Relaxed crystal structures

ZrBr (R-3m), relaxed in optB86b-vdW:
{"group": "R-3m", "cell": {"a": 3.501, "c": 28.172}, "sites": [["Zr", "6c", 0, 0, 0.208], ["Br", "6c", 0, 0, 0.3913]]}

ZrI (R-3m), relaxed in optB86b-vdW:
{"group": "R-3m", "cell": {"a": 3.663, "c": 29.828}, "sites": [["Zr", "6c", 0, 0, 0.205], ["I", "6c", 0, 0, 0.3928]]}

Zr3ICl2 (C2/m), relaxed in optB86b-vdW:
{"group": "C2/m", "cell": {"a": 6.013, "b": 10.444, "c": 10.061, "beta": 107.34}, "sites": [["Zr", "4i", 0.3959, 0, 0.1222], ["Zr", "8j", 0.8928, 0.1673, 0.1219], ["Cl", "8j", 0.1478, 0.3326, 0.2979], ["I", "4i", 0.175, 0, 0.3517]]}

ThZr3ICl3 (Pm), relaxed in optB86b-vdW:
{"group": "Pm", "cell": {"a": 6.144, "b": 3.543, "c": 10.028, "beta": 100.95}, "sites": [["Th", "1b", 0.904, 0.5, 0.152], ["Zr", "1a", 0.3937, 0, 0.135], ["Zr", "1a", 0.6413, 0, 0.8866], ["Zr", "1b", 0.1552, 0.5, 0.8914], ["I", "1a", 0.1531, 0, 0.3976], ["Cl", "1b", 0.5931, 0.5, 0.3196], ["Cl", "1a", 0.929, 0, 0.7191], ["Cl", "1b", 0.4282, 0.5, 0.7146]]}

ThCl (R-3m), relaxed in optB86b-vdW:
{"group": "R-3m", "cell": {"a": 3.799, "c": 29.223}, "sites": [["Th", "6c", 0, 0, 0.117], ["Cl", "6c", 0, 0, 0.383]]}

Zr3I2Cl (Cm), relaxed in optB86b-vdW:
{"group": "Cm", "cell": {"a": 6.198, "b": 10.736, "c": 10.041, "beta": 101.92}, "sites": [["Zr", "2a", 0.7034, 0, 0.1152], ["Zr", "4b", 0.2105, 0.1688, 0.1153], ["Zr", "2a", 0.2952, 0, 0.8798], ["Zr", "4b", 0.7965, 0.1663, 0.8806], ["I", "2a", 0.1135, 0, 0.331], ["Cl", "4b", 0.0985, 0.3333, 0.2859], ["I", "2a", 0.8901, 0, 0.6677], ["I", "4b", 0.8924, 0.3326, 0.6684]]}

Zr4ICl3 (Pm), relaxed in optB86b-vdW:
{"group": "Pm", "cell": {"a": 5.937, "b": 3.517, "c": 9.622, "beta": 102.91}, "sites": [["Zr", "1b", 0.875, 0.5, 0.124], ["Zr", "1a", 0.3768, 0, 0.1232], ["Zr", "1a", 0.6248, 0, 0.8746], ["Zr", "1b", 0.1228, 0.5, 0.8735], ["I", "1a", 0.1215, 0, 0.354], ["Cl", "1b", 0.6042, 0.5, 0.3038], ["Cl", "1a", 0.8922, 0, 0.6887], ["Cl", "1b", 0.3958, 0.5, 0.691]]}

Zr3ICl2 (C2/m), relaxed in vdW-DF-cx:
{"group": "C2/m", "cell": {"a": 5.984, "b": 10.391, "c": 10.081, "beta": 107.46}, "sites": [["Zr", "4i", 0.3968, 0, 0.122], ["Zr", "8j", 0.8938, 0.1672, 0.1217], ["Cl", "8j", 0.1495, 0.3327, 0.2969], ["I", "4i", 0.1768, 0, 0.3504]]}

ZrCl (R-3m), relaxed in vdW-DF-cx:
{"group": "R-3m", "cell": {"a": 3.397, "c": 26.828}, "sites": [["Zr", "6c", 0, 0, 0.1225], ["Cl", "6c", 0, 0, 0.391]]}
